Relaxed structures from a DFT study of SiClOCH3 adsorbed on Si-terminated TaSi2(10-12)

They can include metastable forms and reference structures, such as a clean host or a free molecule. Learned potentials proposed many of the starting structures, and made any amorphous part.

A slab (CClH3OSi61Ta27), relaxed in rev-vdW-DF2 with the first 45 atoms held:
94
Lattice="14.3049 0 0 -4.6427 10.6756 0 0 0 25" pbc="T T F"
Si 10.787 1.638 6
Si 6.519 2.264 6.038
Si -0.298 5.197 6
Si 9.74 5.822 6.038
Si 2.923 8.755 6
Si -1.344 9.381 6.038
Si 13.721 0.529 6.488
Si 2.636 4.087 6.488
Si 5.857 7.646 6.488
Ta 8.317 0.564 6.88
Si 4.068 1.101 6.86
Ta 11.538 4.123 6.88
Si 7.289 4.66 6.86
Ta 0.454 7.681 6.88
Si 10.509 8.218 6.86
Ta 0.257 3.004 7.31
Ta 3.478 6.563 7.31
Ta 6.698 10.121 7.31
Ta 1.67 0.107 7.74
Ta 4.891 3.665 7.74
Ta 8.112 7.224 7.74
Si 9.069 3.049 7.759
Si -2.015 6.607 7.759
Si 1.205 10.166 7.759
Si 12.182 1.921 8.132
Si 1.098 5.48 8.132
Si 4.319 9.038 8.132
Si 6.761 2.045 8.581
Si 2.493 2.671 8.62
Si 9.981 5.604 8.581
Si 5.714 6.229 8.62
Si -1.103 9.162 8.581
Si 8.935 9.788 8.62
Si 9.695 0.936 9.069
Si -1.389 4.494 9.069
Si 1.831 8.053 9.069
Si 0.042 1.508 9.442
Si 3.263 5.067 9.442
Si 6.483 8.625 9.442
Ta 4.291 0.971 9.461
Ta 7.512 4.53 9.461
Ta 10.733 8.088 9.461
Ta 10.536 3.411 9.891
Ta -0.548 6.97 9.891
Ta 2.672 10.528 9.891
Ta 11.955 0.505 10.306
Si 5.037 3.439 10.31
Ta 0.861 4.066 10.29
Ta 4.075 7.62 10.303
Si -2.807 10.562 10.309
Si 8.278 7.009 10.377
Si 8.188 2.322 10.693
Si 11.408 5.886 10.697
Si 0.311 9.444 10.693
Si 5.983 6.014 11.109
Si 12.773 3.071 11.164
Si 1.694 6.622 11.16
Si 9.194 9.56 11.183
Si 4.923 10.19 11.19
Si 2.704 2.465 11.261
Si 5.644 1.353 11.717
Si 8.865 4.911 11.713
Si -2.224 8.47 11.749
Ta 0.288 1.408 12.021
Ta 3.535 4.971 12.045
Ta 6.713 8.492 12.112
Si 10.386 1.914 12.209
Si -0.663 5.462 12.18
Si 2.508 9.07 12.174
Ta 3.318 0.231 12.389
Ta 6.532 3.764 12.382
Ta 9.826 7.349 12.451
Ta 7.914 0.907 12.831
Ta 11.148 4.465 12.827
Ta 0.061 8.031 12.832
Si 12.228 0.337 12.913
Si 1.151 3.846 12.934
Si 4.279 7.403 12.943
Si 4.147 2.635 13.255
Si -3.798 9.825 13.261
Si 6.336 6.095 13.459
Si 12.811 2.686 13.589
Si 8.881 3.285 13.621
Si 1.732 6.249 13.57
Si -2.126 6.815 13.617
Si 4.827 9.725 13.621
Si 0.993 10.426 13.618
Si 8.219 8.605 14.171
O 8.912 7.048 14.558
H 9.901 5.629 15.677
C 9.536 6.657 15.8
H 10.38 7.326 16.035
Cl 7.962 9.461 16.067
H 8.783 6.705 16.597

A slab (CClH3OSi61Ta27), relaxed in rev-vdW-DF2 with the first 45 atoms held:
94
Lattice="14.3049 0 0 -4.6427 10.6756 0 0 0 25" pbc="T T F"
Si 10.787 1.638 6
Si 6.519 2.264 6.038
Si -0.298 5.197 6
Si 9.74 5.822 6.038
Si 2.923 8.755 6
Si -1.344 9.381 6.038
Si 13.721 0.529 6.488
Si 2.636 4.087 6.488
Si 5.857 7.646 6.488
Ta 8.317 0.564 6.88
Si 4.068 1.101 6.86
Ta 11.538 4.123 6.88
Si 7.289 4.66 6.86
Ta 0.454 7.681 6.88
Si 10.509 8.218 6.86
Ta 0.257 3.004 7.31
Ta 3.478 6.563 7.31
Ta 6.698 10.121 7.31
Ta 1.67 0.107 7.74
Ta 4.891 3.665 7.74
Ta 8.112 7.224 7.74
Si 9.069 3.049 7.759
Si -2.015 6.607 7.759
Si 1.205 10.166 7.759
Si 12.182 1.921 8.132
Si 1.098 5.48 8.132
Si 4.319 9.038 8.132
Si 6.761 2.045 8.581
Si 2.493 2.671 8.62
Si 9.981 5.604 8.581
Si 5.714 6.229 8.62
Si -1.103 9.162 8.581
Si 8.935 9.788 8.62
Si 9.695 0.936 9.069
Si -1.389 4.494 9.069
Si 1.831 8.053 9.069
Si 0.042 1.508 9.442
Si 3.263 5.067 9.442
Si 6.483 8.625 9.442
Ta 4.291 0.971 9.461
Ta 7.512 4.53 9.461
Ta 10.733 8.088 9.461
Ta 10.536 3.411 9.891
Ta -0.548 6.97 9.891
Ta 2.672 10.528 9.891
Ta 11.952 0.512 10.298
Si 5.072 3.454 10.328
Ta 0.855 4.075 10.291
Si 8.267 7.003 10.306
Ta 4.09 7.627 10.31
Si -2.824 10.55 10.308
Si 8.164 2.337 10.712
Si 11.395 5.896 10.69
Si 0.309 9.447 10.699
Si 4.933 10.183 11.143
Si 2.679 2.441 11.179
Si 12.78 3.065 11.151
Si 1.692 6.635 11.173
Si 5.93 5.999 11.258
Si 9.145 9.579 11.263
Si 5.632 1.39 11.729
Si 8.857 4.928 11.713
Si -2.222 8.478 11.72
Ta 0.285 1.403 12.023
Ta 3.489 4.954 12.025
Ta 6.738 8.521 12.022
Si 10.382 1.922 12.194
Si -0.682 5.479 12.195
Si 2.549 9.01 12.198
Ta 3.31 0.235 12.382
Ta 9.76 7.348 12.384
Ta 6.525 3.8 12.496
Ta 7.917 0.88 12.839
Ta 11.153 4.476 12.811
Ta 0.042 8.008 12.836
Si 12.197 0.286 12.939
Si 1.128 3.805 12.926
Si 4.357 7.332 12.961
Si 3.947 2.677 13.211
Si 7.367 6.263 13.245
Si -3.716 9.78 13.248
Si 4.881 9.687 13.537
Si 0.969 10.376 13.541
Si 12.814 2.681 13.552
Si 1.638 6.164 13.579
Si -2.224 6.868 13.615
Si 8.968 3.381 13.662
O 6.106 3.239 14.812
Si 7.333 2.057 14.943
H 4.823 4.731 15.415
C 5.704 4.209 15.81
H 6.523 4.928 15.969
H 5.458 3.685 16.742
Cl 7.598 1.796 16.987

A slab (CClH3OSi61Ta27), relaxed in rev-vdW-DF2 with the first 45 atoms held:
94
Lattice="14.3049 0 0 -4.6427 10.6756 0 0 0 25" pbc="T T F"
Si 10.787 1.638 6
Si 6.519 2.264 6.038
Si -0.298 5.197 6
Si 9.74 5.822 6.038
Si 2.923 8.755 6
Si -1.344 9.381 6.038
Si 13.721 0.529 6.488
Si 2.636 4.087 6.488
Si 5.857 7.646 6.488
Ta 8.317 0.564 6.88
Si 4.068 1.101 6.86
Ta 11.538 4.123 6.88
Si 7.289 4.66 6.86
Ta 0.454 7.681 6.88
Si 10.509 8.218 6.86
Ta 0.257 3.004 7.31
Ta 3.478 6.563 7.31
Ta 6.698 10.121 7.31
Ta 1.67 0.107 7.74
Ta 4.891 3.665 7.74
Ta 8.112 7.224 7.74
Si 9.069 3.049 7.759
Si -2.015 6.607 7.759
Si 1.205 10.166 7.759
Si 12.182 1.921 8.132
Si 1.098 5.48 8.132
Si 4.319 9.038 8.132
Si 6.761 2.045 8.581
Si 2.493 2.671 8.62
Si 9.981 5.604 8.581
Si 5.714 6.229 8.62
Si -1.103 9.162 8.581
Si 8.935 9.788 8.62
Si 9.695 0.936 9.069
Si -1.389 4.494 9.069
Si 1.831 8.053 9.069
Si 0.042 1.508 9.442
Si 3.263 5.067 9.442
Si 6.483 8.625 9.442
Ta 4.291 0.971 9.461
Ta 7.512 4.53 9.461
Ta 10.733 8.088 9.461
Ta 10.536 3.411 9.891
Ta -0.548 6.97 9.891
Ta 2.672 10.528 9.891
Ta 11.952 0.511 10.313
Si 5.046 3.447 10.309
Ta 0.864 4.069 10.3
Si 8.257 7.004 10.321
Ta 4.076 7.63 10.294
Si -2.807 10.562 10.319
Si 8.177 2.328 10.695
Si 11.418 5.872 10.68
Si 0.319 9.44 10.697
Si 12.763 3.087 11.171
Si 5.928 6.028 11.246
Si 1.69 6.638 11.175
Si 9.166 9.573 11.22
Si 4.912 10.199 11.174
Si 2.708 2.456 11.254
Si 5.649 1.369 11.712
Si 8.865 4.911 11.711
Si -2.184 8.44 11.708
Ta 0.274 1.43 11.997
Ta 3.509 4.967 12.024
Ta 6.739 8.546 12.066
Si 10.382 1.935 12.212
Si -0.683 5.485 12.209
Si 2.541 9.048 12.199
Ta 3.333 0.224 12.399
Ta 6.534 3.79 12.386
Ta 9.777 7.321 12.387
Ta 7.909 0.918 12.837
Ta 11.131 4.479 12.832
Ta 0.051 8.031 12.85
Si 12.169 0.331 12.935
Si 1.121 3.829 12.941
Si 4.353 7.378 12.937
Si -3.646 9.871 13.208
Si 4.138 2.662 13.252
Si 7.352 6.193 13.266
Si 12.79 2.685 13.582
Si 8.865 3.31 13.625
Si 1.673 6.195 13.577
Si -2.208 6.863 13.627
Si 4.871 9.757 13.585
Si 1.008 10.432 13.611
Si 8.508 8.488 14.224
O 9.8 9.71 14.821
H 0.886 0.772 15.676
H 13.402 0.584 15.789
C 0.065 0.065 15.851
Cl 7.587 8.265 16.097
H 9.835 10.245 16.822

A slab (CClH3OSi61Ta27), relaxed in rev-vdW-DF2 with the first 45 atoms held:
94
Lattice="14.3049 0 0 -4.6427 10.6756 0 0 0 25" pbc="T T F"
Si 10.787 1.638 6
Si 6.519 2.264 6.038
Si -0.298 5.197 6
Si 9.74 5.822 6.038
Si 2.923 8.755 6
Si -1.344 9.381 6.038
Si 13.721 0.529 6.488
Si 2.636 4.087 6.488
Si 5.857 7.646 6.488
Ta 8.317 0.564 6.88
Si 4.068 1.101 6.86
Ta 11.538 4.123 6.88
Si 7.289 4.66 6.86
Ta 0.454 7.681 6.88
Si 10.509 8.218 6.86
Ta 0.257 3.004 7.31
Ta 3.478 6.563 7.31
Ta 6.698 10.121 7.31
Ta 1.67 0.107 7.74
Ta 4.891 3.665 7.74
Ta 8.112 7.224 7.74
Si 9.069 3.049 7.759
Si -2.015 6.607 7.759
Si 1.205 10.166 7.759
Si 12.182 1.921 8.132
Si 1.098 5.48 8.132
Si 4.319 9.038 8.132
Si 6.761 2.045 8.581
Si 2.493 2.671 8.62
Si 9.981 5.604 8.581
Si 5.714 6.229 8.62
Si -1.103 9.162 8.581
Si 8.935 9.788 8.62
Si 9.695 0.936 9.069
Si -1.389 4.494 9.069
Si 1.831 8.053 9.069
Si 0.042 1.508 9.442
Si 3.263 5.067 9.442
Si 6.483 8.625 9.442
Ta 4.291 0.971 9.461
Ta 7.512 4.53 9.461
Ta 10.733 8.088 9.461
Ta 10.536 3.411 9.891
Ta -0.548 6.97 9.891
Ta 2.672 10.528 9.891
Ta 11.949 0.511 10.299
Si 5.042 3.446 10.323
Ta 0.863 4.074 10.302
Si 8.27 7.011 10.312
Ta 4.093 7.627 10.295
Si -2.819 10.563 10.312
Si 8.188 2.323 10.693
Si 11.395 5.881 10.698
Si 0.314 9.441 10.694
Si 2.697 2.451 11.236
Si 12.777 3.083 11.172
Si 1.686 6.642 11.171
Si 4.905 10.2 11.169
Si 5.931 6.005 11.302
Si 9.145 9.578 11.26
Si 5.643 1.356 11.712
Si -2.213 8.484 11.714
Si 8.833 4.925 11.774
Ta 0.287 1.413 12.024
Ta 3.492 4.974 12.023
Ta 6.717 8.545 12.02
Si 10.426 1.909 12.185
Si -0.678 5.48 12.209
Si 2.526 9.042 12.191
Ta 3.327 0.231 12.391
Ta 6.548 3.749 12.437
Ta 9.779 7.349 12.387
Ta 7.911 0.908 12.839
Ta 11.126 4.472 12.844
Ta 0.048 8.037 12.839
Si 12.223 0.265 12.944
Si 1.131 3.831 12.948
Si 4.306 7.399 12.933
Si 4.109 2.67 13.248
Si -3.716 9.786 13.248
Si 7.401 6.373 13.297
Si 12.766 2.649 13.576
Si 8.917 3.239 13.615
Si 1.682 6.212 13.578
Si -2.209 6.871 13.61
Si 4.888 9.753 13.58
Si 1.01 10.425 13.621
Si 6.322 4.713 14.807
O 4.922 5.319 15.438
H 5.384 7.167 16.309
Cl 7.585 4.456 16.467
C 4.792 6.259 16.51
H 3.728 6.529 16.58
H 5.124 5.817 17.46

A slab (CClH3OSi61Ta27), relaxed in rev-vdW-DF2 with the first 45 atoms held:
94
Lattice="14.3049 0 0 -4.6427 10.6756 0 0 0 25" pbc="T T F"
Si 10.787 1.638 6
Si 6.519 2.264 6.038
Si -0.298 5.197 6
Si 9.74 5.822 6.038
Si 2.923 8.755 6
Si -1.344 9.381 6.038
Si 13.721 0.529 6.488
Si 2.636 4.087 6.488
Si 5.857 7.646 6.488
Ta 8.317 0.564 6.88
Si 4.068 1.101 6.86
Ta 11.538 4.123 6.88
Si 7.289 4.66 6.86
Ta 0.454 7.681 6.88
Si 10.509 8.218 6.86
Ta 0.257 3.004 7.31
Ta 3.478 6.563 7.31
Ta 6.698 10.121 7.31
Ta 1.67 0.107 7.74
Ta 4.891 3.665 7.74
Ta 8.112 7.224 7.74
Si 9.069 3.049 7.759
Si -2.015 6.607 7.759
Si 1.205 10.166 7.759
Si 12.182 1.921 8.132
Si 1.098 5.48 8.132
Si 4.319 9.038 8.132
Si 6.761 2.045 8.581
Si 2.493 2.671 8.62
Si 9.981 5.604 8.581
Si 5.714 6.229 8.62
Si -1.103 9.162 8.581
Si 8.935 9.788 8.62
Si 9.695 0.936 9.069
Si -1.389 4.494 9.069
Si 1.831 8.053 9.069
Si 0.042 1.508 9.442
Si 3.263 5.067 9.442
Si 6.483 8.625 9.442
Ta 4.291 0.971 9.461
Ta 7.512 4.53 9.461
Ta 10.733 8.088 9.461
Ta 10.536 3.411 9.891
Ta -0.548 6.97 9.891
Ta 2.672 10.528 9.891
Ta 11.958 0.511 10.308
Si 5.044 3.438 10.305
Ta 0.865 4.059 10.285
Si 8.28 7.001 10.32
Ta 4.079 7.633 10.298
Si -2.811 10.571 10.306
Si 8.18 2.326 10.691
Si 11.384 5.884 10.7
Si 0.315 9.436 10.684
Si 2.709 2.462 11.245
Si 12.767 3.079 11.167
Si 5.901 5.995 11.199
Si 1.699 6.634 11.167
Si 4.911 10.202 11.172
Si 9.143 9.565 11.334
Si 5.665 1.363 11.706
Si 8.863 4.916 11.723
Si -2.254 8.473 11.755
Ta 0.287 1.443 12.004
Ta 3.506 4.959 12.027
Ta 6.714 8.518 12.013
Si 10.38 1.919 12.202
Si -0.644 5.459 12.182
Si 2.542 9.033 12.199
Ta 3.361 0.233 12.354
Ta 6.543 3.777 12.371
Ta 9.693 7.314 12.483
Ta 7.915 0.914 12.833
Ta 11.137 4.461 12.822
Ta 0.055 8.032 12.816
Si 12.165 0.273 12.948
Si 1.14 3.815 12.93
Si 4.358 7.368 12.942
Si 4.154 2.66 13.237
Si 7.24 6.201 13.196
Si -3.58 10.01 13.286
Si 12.769 2.644 13.578
Si 8.879 3.315 13.629
Si 1.676 6.203 13.565
Si -2.21 6.812 13.633
Si 4.855 9.726 13.577
Si 1.011 10.415 13.605
O 9.413 7.64 14.928
Si -3.365 8.397 14.931
H 7.938 9.063 15.395
H 7.508 7.344 15.68
C 8.311 8.089 15.751
H 8.659 8.169 16.789
Cl -2.866 8.832 16.902
